Relaxed structures: amorphous Ge5Te72Se23

A learned potential made each cell by melting and quenching, and DFT then relaxed it at 0 K.

A cell of the glass, with its volume free (5 Ge, 23 Se and 72 Te atoms), relaxed in r2SCAN+rVV10:
100
Lattice="15.2619 0 0 0 15.2619 0 0 0 15.2619" pbc="T T T"
Te 0.081 13.912 0.144
Se 13.614 5.812 0.301
Se 13.505 8.178 0.28
Se 5.569 6.179 0.416
Se 9.677 3.643 0.597
Te 6.374 0.465 0.913
Se 12.994 14.871 0.911
Te 14.279 1.794 1.294
Se 6.341 10.39 1.405
Te 8.409 11.951 1.515
Te 2.052 3.624 1.572
Te 9.738 7.819 1.648
Te 3.991 7.941 1.568
Te 4.165 14.634 2.189
Te 5.871 4.448 2.269
Ge 12.168 8.556 2.27
Ge 8.444 4.403 2.508
Te 8.407 0.272 2.707
Se 2.882 10.78 2.66
Te 0.32 10.913 2.758
Te 12.219 11.057 2.969
Te 3.187 1.603 3.555
Se 9.44 6.235 3.683
Te 0.193 13.48 3.773
Te 14.565 1.601 4.097
Se 12.861 7.253 4.175
Te 9.549 10.548 4.171
Te 11.802 2.268 4.285
Te 0.095 7.854 4.309
Te 8.354 2.556 4.359
Te 0.241 5.072 4.714
Te 5.924 8.043 4.733
Te 2.952 4.655 4.929
Te 5.726 12.173 4.979
Te 3.194 11.257 5.357
Te 9.143 13.342 5.532
Te 12.407 13.354 5.644
Se 9.982 8.856 6.241
Te 7.504 9.806 6.218
Te 5.699 14.931 6.257
Te 3.705 8.241 6.37
Te 14.953 12.772 6.506
Te 2.996 15.055 6.517
Te 8.132 5.528 6.798
Te 11.513 1.273 6.882
Se 9.136 0.375 6.981
Te 14.693 2.577 7.373
Te 3.732 5.613 7.461
Te 10.84 5.539 7.645
Te 5.344 2.434 7.723
Te 0.362 8.549 7.672
Te 10.947 12.43 7.767
Te 14.728 5.443 8.038
Te 13.064 9.337 8.102
Te 3.792 11.514 8.405
Te 7.771 3.447 8.638
Se 13.369 11.791 8.948
Se 2.96 13.9 8.861
Te 0.189 0.841 9.293
Te 6.687 13.867 9.678
Se 13.276 14.947 10.077
Te 8.63 0.556 10.272
Te 4.216 1.767 10.253
Se 7.093 6.498 10.35
Te 4.623 7.298 10.264
Se 6.657 10.182 10.254
Te 11.439 2.591 10.357
Te 10.562 5.32 10.368
Te 1.469 8.551 10.42
Te 1.342 11.353 10.354
Te 2.255 3.776 10.554
Se 10.141 8.541 10.826
Te 14.623 5.406 10.889
Se 10.055 11.827 11.144
Ge 7.684 12.07 11.233
Ge 7.811 8.473 11.398
Te 14.08 8.084 11.727
Te 14.175 11.344 12.026
Te 3.619 5.511 12.16
Te 10.447 13.993 12.449
Te 14.42 14.554 12.464
Se 8.008 1.08 12.746
Te 6.8 3.334 12.736
Se 11.765 2.266 12.877
Te 11.405 8.206 13.091
Te 2.543 1.078 13.156
Te 14.286 2.046 13.165
Te 4.456 14.348 13.262
Te 3.619 10.626 13.529
Se 7.097 12.479 13.538
Se 7.228 8.346 13.712
Te 8.845 4.895 13.8
Ge 6.132 10.404 14.266
Te 11.576 12.588 14.643
Te 3.769 3.038 14.741
Te 2.203 8.157 14.75
Te 15.113 11.259 14.705
Te 0.808 5.497 14.773
Te 9.967 10.397 14.826
Se 3.568 12.8 15.111

A cell of the glass, with its volume free (5 Ge, 23 Se and 72 Te atoms), relaxed in r2SCAN+rVV10:
100
Lattice="15.1003 0 0 0 15.1003 0 0 0 15.1003" pbc="T T T"
Ge 8.264 12.8 0.123
Se 1.071 7.594 0.319
Te 12.198 2.402 0.508
Te 5.611 10.018 0.636
Se 10.469 13.613 0.584
Te 13.666 6.81 0.708
Te 8.147 1.946 0.82
Te 13.993 13.344 1.213
Se 9.988 8.654 1.265
Ge 11.993 9.882 1.676
Te 1.52 11.346 1.67
Se 3.806 2.913 1.932
Te 0.003 3.986 2.115
Te 3.396 5.47 2.069
Te 10.635 6.043 2.139
Te 7.088 12.075 2.316
Te 3.598 9.558 2.401
Se 13.693 8.569 2.677
Te 10.518 3.104 2.833
Te 1.479 1.781 2.976
Te 6.185 15.034 3.043
Se 11.519 11.737 3.143
Te 5.726 6.36 3.368
Te 14.125 15.063 3.439
Te 6.308 2.79 3.51
Te 8.736 9.369 4.12
Te 11.057 0.211 4.167
Te 0.345 5.713 4.258
Te 3.947 13.882 4.283
Te 1.107 12.001 4.609
Te 12.772 6.209 4.91
Te 8.999 6.567 4.854
Te 8.512 3.206 5.27
Te 11.417 10.395 5.321
Te 1.314 9.359 5.412
Te 9.049 13.991 5.476
Se 12.166 3.929 5.812
Te 4.228 3.55 5.899
Te 4.891 6.938 5.952
Te 4.855 9.738 6.041
Te 14.762 0.552 6.484
Te 7.558 10.255 6.478
Te 13.724 11.965 6.65
Te 4.971 13.003 6.785
Te 12.094 0.663 7.286
Te 3.212 1.418 7.413
Te 6.518 3.525 7.547
Te 0.736 2.769 7.799
Te 8.448 6.477 7.767
Se 9.25 14.859 7.813
Te 0.32 9.942 7.952
Te 2.489 13.355 7.983
Se 10.406 8.107 8.198
Te 12.882 3.987 8.38
Se 11.706 12.023 8.446
Te 2.675 8.044 8.691
Te 13.74 6.558 8.825
Se 8.958 11.692 9.327
Te 9.222 2.898 9.377
Te 1.263 5.792 9.478
Te 6.643 15.036 9.466
Te 6.097 9.011 9.616
Te 4.343 3.544 9.943
Ge 9.647 9.516 10.007
Te 6.355 11.793 10.008
Te 12.75 0.716 10.112
Te 15.086 14.467 10.325
Te 8.529 5.381 10.639
Ge 12.422 11.771 10.683
Te 3.324 12.826 10.811
Se 8.467 1.023 10.949
Se 14.774 11.764 10.899
Te 4.284 0.373 10.988
Te 2.583 9.396 11.282
Te 4.981 5.808 11.397
Se 7.936 8.466 11.351
Se 11.62 9.613 11.381
Se 10.925 5.814 11.465
Te 1.692 2.846 11.607
Te 15.019 8.833 11.569
Se 11.517 13.407 12.183
Te 13.83 5.31 12.976
Te 1.401 6.405 13.193
Te 14.256 2.6 13.373
Te 6.605 4.676 13.443
Se 7.131 13.919 13.411
Te 10.397 7.263 13.568
Te 10.112 1.959 13.832
Te 4.417 8.015 13.778
Se 8.846 10.949 13.809
Te 3.852 12.599 13.893
Te 14.997 14.394 13.924
Te 2.661 3.875 13.954
Ge 10.991 11.993 14.008
Te 6.147 1.112 14.09
Se 1.924 11.008 14.057
Te 2.48 15.04 14.506
Se 12.804 10.565 14.62
Se 6.457 6.82 14.838
Se 9.567 5.285 14.986

A cell of the glass, with its volume free (5 Ge, 23 Se and 72 Te atoms), relaxed in r2SCAN+rVV10:
100
Lattice="15.1656 0 0 0 15.1656 0 0 0 15.1656" pbc="T T T"
Te 5.627 12.781 0.061
Te 8.599 13.09 0.169
Se 2.858 13.024 0.276
Se 0.217 9.635 0.716
Ge 1.579 5.588 0.853
Te 11.947 0.431 0.969
Se 2.467 3.365 0.987
Te 13.563 3.384 1.251
Te 5.547 5.613 1.332
Se 14.486 5.794 1.48
Se 9.129 3.575 1.713
Te 7.943 6.858 1.669
Ge 2.307 9.07 1.742
Te 9.219 1.016 2.149
Te 8.901 10.927 2.069
Se 2.532 6.889 2.653
Se 3.863 0.084 2.843
Te 12.23 8.315 2.8
Te 6.208 10.692 2.779
Te 12.927 11.881 2.826
Te 1.374 0.178 2.996
Se 2.957 10.758 3.326
Te 13.198 14.706 3.316
Te 8.367 4.578 3.974
Te 14.503 8.913 4.244
Te 1.447 3.127 4.349
Te 6.807 14.262 4.3
Te 13.311 2.635 4.416
Te 4.242 3.224 4.416
Se 5.495 7.316 4.523
Te 10.788 11.845 4.587
Te 10.33 8.175 4.782
Te 10.176 0.664 4.894
Te 0.911 13.678 5.109
Te 4.147 13.72 5.174
Te 10.703 5.419 5.258
Te 6.695 9.555 5.253
Se 15.099 6.69 5.362
Te 2.708 9.352 5.482
Te 7.683 1.301 6.084
Te 7.891 12.385 6.204
Se 4.515 6.652 6.518
Se 12.153 12.59 6.729
Te 1.831 1.16 6.997
Te 13.557 1.72 7.048
Te 4.836 2.764 7.096
Te 0.874 10.587 7.131
Te 6.714 5.025 7.383
Te 13.482 6.66 7.406
Te 5.22 12.057 7.427
Te 0.814 3.804 7.526
Te 11.418 14.962 7.462
Te 12.305 9.147 7.7
Te 9.141 3.392 7.804
Te 7.811 7.873 8.32
Te 9.246 10.405 8.421
Te 3.959 8.889 9.104
Te 2.707 11.53 9.078
Te 5.344 14.851 9.073
Te 8.893 13.377 9.357
Te 1.94 15.126 9.515
Te 13.455 10.872 9.671
Se 11.95 2.704 9.837
Te 1.685 6.516 9.765
Se 8.677 1.882 9.872
Se 11.333 6.604 10.023
Te 4.333 5.802 10.089
Te 14.418 14.5 10.175
Te 0.357 4.122 10.257
Te 6.192 2.091 10.369
Te 7.092 11.456 10.568
Te 8.945 7.278 10.832
Ge 11.387 4.537 11.204
Te 5.06 13.291 11.362
Se 10.356 13.805 11.43
Te 4.719 9.568 11.73
Te 13.474 1.27 11.82
Te 13.635 9.519 12.043
Se 1.005 8.887 12.058
Se 2.974 2.418 12.26
Te 5.824 7.069 12.313
Te 9.047 4.481 12.442
Te 10.447 10.806 12.581
Te 8.323 14.921 12.814
Se 13.1 4.808 12.875
Se 1.98 12.344 13.399
Se 14.111 12.63 13.743
Te 9.878 2.022 13.758
Se 2.271 6.064 13.776
Te 3.091 0.421 13.936
Te 10.287 8.356 13.938
Ge 3.359 3.957 13.995
Ge 1.642 10.057 14.011
Te 5.978 3.91 14.293
Te 14.537 15.062 14.347
Te 11.477 12.618 14.428
Te 7.612 8.636 14.567
Te 5.843 0.43 14.807
Te 11.475 4.475 14.871
Se 3.698 9.311 14.985

A cell of the glass, with its volume free (5 Ge, 23 Se and 72 Te atoms), relaxed in r2SCAN+rVV10:
100
Lattice="15.2361 0 0 0 15.2361 0 0 0 15.2361" pbc="T T T"
Te 11.44 2.132 0.018
Se 6.58 1.769 0.145
Te 9.496 8.772 0.8
Te 14.955 7.108 1.042
Te 8.67 0.551 1.092
Te 6.314 4.123 1.107
Se 5.834 12.251 1.112
Te 4.511 14.542 1.329
Te 12.206 14.988 1.312
Te 2.344 1.624 1.619
Te 2.264 12.941 1.788
Te 9.371 11.276 1.941
Te 1.045 4.878 2.064
Se 7.783 7.392 2.139
Te 5.662 8.934 2.192
Te 12.025 5.561 2.404
Se 9.56 4.867 2.586
Te 14.455 11.649 2.982
Se 7.777 14.379 3.114
Te 4.254 6.741 3.194
Se 11.716 8.024 3.176
Te 1.066 14.966 3.326
Te 4.157 3.086 3.375
Te 12.433 1.382 3.614
Te 0.341 9.19 3.815
Te 3.351 11.136 3.847
Te 11.202 11.401 3.987
Te 8.846 0.858 4.728
Te 14.929 4.793 4.841
Te 4.389 0.816 4.928
Ge 9.045 4.979 4.938
Te 13.363 8.152 5.122
Se 6.811 4.279 5.238
Te 0.078 1.935 5.473
Te 5.615 6.666 5.62
Te 6.561 10.213 5.667
Te 11.864 15.019 5.789
Se 10.592 3.446 5.879
Te 15.111 11.899 5.891
Se 4.217 9.271 5.977
Te 9.277 12.107 6.075
Te 3.122 12.631 6.144
Te 2.041 5.337 6.23
Se 9.226 7.08 6.196
Te 6.076 12.894 6.398
Te 2.558 1.766 6.846
Te 14.45 14.443 6.802
Te 6.982 1.001 6.906
Se 1.598 7.694 7.061
Se 11.124 6.692 7.588
Ge 10.396 4.451 8.023
Te 7.173 8.989 8.245
Te 9.96 10.79 8.407
Se 14.063 5.424 8.62
Te 14.11 9.76 8.613
Se 8.684 0.323 8.832
Se 8.181 4.319 8.871
Ge 0.046 7.478 8.883
Se 11.939 12.473 8.936
Te 3.848 4.168 9.116
Se 1.627 12.584 9.441
Se 5.826 10.64 9.547
Te 5.29 1.855 9.564
Se 11.499 3.03 9.555
Te 3.159 14.734 9.675
Ge 9.177 2.413 9.909
Te 1.199 2.208 9.979
Te 14.2 0.445 10.086
Te 3.498 9.458 10.217
Te 10.917 14.105 10.576
Te 14.791 4.298 10.852
Te 14.973 13.192 11.108
Te 0.988 7.849 11.368
Te 11.123 6.191 11.467
Te 13.947 9.562 11.487
Te 3.569 5.274 11.672
Te 5.053 7.658 11.677
Te 9.657 8.435 11.745
Te 8.671 11.938 11.763
Se 8.651 2.18 12.204
Te 6.594 3.763 12.195
Te 3.439 0.333 12.434
Te 12.759 1.444 12.75
Te 11.078 10.59 13.028
Te 6.318 14.402 13.009
Te 12.412 13.898 13.075
Te 6.905 10.174 13.245
Se 3.099 11.924 13.454
Se 8.706 13.652 13.718
Te 0.232 2.936 13.934
Te 14.03 5.871 13.927
Te 1.179 0.24 13.997
Ge 5.408 12.169 14.025
Te 7.493 5.538 14.129
Te 11.254 5.433 14.178
Se 13.261 9.285 14.356
Te 4.649 8.145 14.677
Te 2.368 9.754 14.705
Te 2.558 4.237 14.808
Te 14.434 11.343 15.221

A cell of the glass, with its volume free (5 Ge, 23 Se and 72 Te atoms), relaxed in r2SCAN+rVV10:
100
Lattice="15.0562 0 0 0 15.0562 0 0 0 15.0562" pbc="T T T"
Te 11.249 7.877 0.074
Se 4.623 10.733 0.301
Te 9.119 11.658 0.289
Te 10.475 4.823 0.518
Te 13.99 7.318 0.452
Te 8.646 1.262 0.597
Te 1.354 3.785 1.14
Te 8.144 9.012 1.057
Te 1.962 6.47 1.318
Te 5.39 3.157 1.428
Te 6.288 5.802 1.384
Te 12.393 2.064 1.486
Te 6.845 12.858 1.723
Se 12.929 14.662 2.196
Te 1.266 0.433 2.292
Te 11.941 11.219 2.342
Te 3.895 0.019 2.555
Te 9.229 4.143 2.906
Te 8.454 14.837 2.923
Te 2.756 11.534 2.955
Te 13.512 7.188 3.281
Te 14.228 10.059 3.312
Se 0.613 12.699 3.39
Se 1.021 6.928 3.743
Te 10.106 8.678 3.795
Te 5.627 9.264 3.864
Te 11.092 2.38 4.079
Te 4.432 6.753 4.09
Te 0.389 1.638 4.75
Te 12.807 14.829 4.693
Te 8.663 10.902 4.904
Se 2.638 2.965 5.035
Se 8.691 6.867 5.059
Se 10.78 12.286 5.246
Te 4.242 11.231 5.356
Te 4.307 1.098 5.651
Se 8.154 2.365 6.138
Te 6.844 13.685 6.091
Se 12.21 5.001 6.213
Te 5.655 5.229 6.23
Te 1.944 13.564 6.446
Te 1.336 9.163 6.589
Te 13.962 6.969 6.752
Te 15.048 11.551 7.008
Te 9.003 0.122 7.107
Te 8.572 8.068 7.319
Te 12.215 9.089 7.337
Se 14.341 2.143 7.739
Te 5.581 7.399 7.942
Te 1.267 3.752 8.134
Te 6.534 11.646 8.073
Te 10.128 12.196 8.112
Ge 12.62 3.773 8.213
Te 7.007 3.205 8.326
Te 12.401 13.906 8.264
Te 4.897 1.322 8.442
Te 9.614 5.703 8.475
Se 3.111 6.707 8.968
Te 3.065 13.51 8.966
Se 10.83 2.598 9.172
Te 2.268 9.029 9.283
Te 13.355 10.066 9.618
Te 13.213 5.754 9.911
Te 6.425 9.336 10.348
Te 0.943 14.776 10.408
Te 4.889 4.041 10.644
Se 9.66 11.934 10.747
Te 0.764 3.875 10.851
Te 9.442 9.151 10.911
Te 8.732 6.263 10.991
Te 6.693 12.085 11.027
Te 12.797 13.956 10.976
Te 12.346 1.89 11.518
Se 2.026 1.753 11.598
Se 0.552 11.428 11.57
Se 4.015 11.884 11.606
Te 8.925 15 11.709
Se 5.071 0.186 11.759
Te 12.187 8.725 11.773
Te 12.008 4.754 12.247
Te 5.584 6.242 12.247
Se 3.285 8.854 12.291
Ge 5.665 2.348 12.494
Te 8.3 2.532 12.631
Se 14.979 7.475 12.61
Ge 1.052 9.509 12.884
Te 2.746 6.422 13.001
Ge 0.506 12.429 13.779
Ge 4.171 12.592 13.862
Te 14.04 1.344 14.008
Te 6.318 9.331 13.996
Te 14.401 4.217 14.108
Te 7.905 5.474 14.132
Se 13.522 13.472 14.12
Te 6.121 14.262 14.085
Te 10.146 14.423 14.166
Se 4.134 2.983 14.279
Se 2.247 13.934 14.296
Te 12.013 10.627 14.579
Se 0.815 10.426 15.052

A cell of the glass, with its volume free (5 Ge, 23 Se and 72 Te atoms), relaxed in r2SCAN+rVV10:
100
Lattice="15.1453 0 0 0 15.1453 0 0 0 15.1453" pbc="T T T"
Te 12.067 7.063 0.032
Te 5.644 2.617 0.188
Se 0.497 4.896 0.17
Te 4.179 0.071 0.34
Te 9.54 3.689 0.434
Ge 14.494 2.877 0.834
Te 2.39 12.723 0.787
Ge 9.936 10.174 1.106
Se 11.566 0.023 1.362
Se 7.654 9.44 1.413
Te 4.437 9.66 1.647
Te 13.214 13.262 1.833
Te 0.978 1.159 1.872
Te 4.243 6.613 1.856
Se 12.72 3.759 2.109
Se 11.408 8.655 2.179
Te 8.596 5.565 2.301
Te 14.732 7.064 2.303
Se 9.766 12.284 2.253
Te 4.609 3.691 2.608
Te 5.652 12.854 2.747
Te 1.724 9.616 2.922
Ge 7.711 11.263 2.949
Te 7.174 0.042 2.963
Te 11.12 1.452 3.477
Te 14.388 4.747 3.899
Te 7.185 3.694 3.968
Se 5.325 7.28 4.22
Te 14.342 8.962 4.359
Te 1.879 12.003 4.508
Te 14.913 1.517 4.641
Te 3.541 0.067 4.783
Te 10.898 5.901 4.863
Te 9.057 8.463 5.109
Te 9.735 14.872 5.226
Se 7.918 10.828 5.273
Te 6.094 0.881 5.491
Te 3.156 7.75 5.571
Te 9.942 3.405 5.657
Te 13.933 14.218 5.69
Te 2.199 2.175 6.139
Te 0.07 6.747 6.212
Te 11.776 11.134 6.32
Se 1.115 10.827 6.612
Te 7.027 7.274 6.655
Te 12.497 6.877 7.026
Se 5.383 11.096 7.011
Te 11.83 0.109 7.097
Se 4.791 2.716 7.405
Se 0.547 4.375 7.673
Te 3.683 6.025 7.74
Te 13.268 3.66 7.956
Te 8.059 3.801 8.145
Te 13.969 11.498 8.137
Te 9.927 11.482 8.347
Se 1.57 14.863 8.308
Te 6.749 9.339 8.422
Se 3.923 11.452 8.841
Se 6.303 14.317 8.939
Te 8.781 14.252 9.401
Te 10.428 6.859 9.539
Te 1.337 9.006 9.501
Se 3.555 7.734 9.649
Te 10.35 4.097 9.693
Te 4.493 2.422 9.927
Te 1.33 1.747 10.005
Te 13.662 1.715 10.014
Te 0.926 13.023 9.953
Te 11.98 12.526 10.158
Te 6.266 4.725 10.253
Ge 5.403 12.563 10.348
Te 7.93 7.279 10.64
Te 14.519 7.398 10.742
Se 7.423 11.549 11.236
Se 14.12 14.02 11.222
Te 8.397 1.442 11.342
Te 1.375 4.449 11.477
Te 13.447 9.599 12.001
Se 3.875 13.058 12.053
Te 2.787 10.019 12.501
Se 12.678 5.63 12.666
Te 4.56 6.268 12.713
Te 6.554 9.63 12.677
Te 10.728 1.1 12.782
Te 6.436 0.317 13.044
Ge 14.573 4.391 13.212
Te 10.151 13.558 13.183
Te 8.636 4.987 13.287
Te 3.379 3.508 13.424
Te 9.873 7.966 13.638
Se 13.932 2.121 13.766
Te 2.295 7.664 13.834
Se 10.569 10.49 14.003
Te 0.567 11.89 14.002
Te 1.879 0.986 14.162
Te 4.681 11.245 14.335
Se 13.809 13.599 14.525
Te 14.129 9.188 14.652
Te 8.021 13.932 14.847
Te 6.426 6.125 14.895
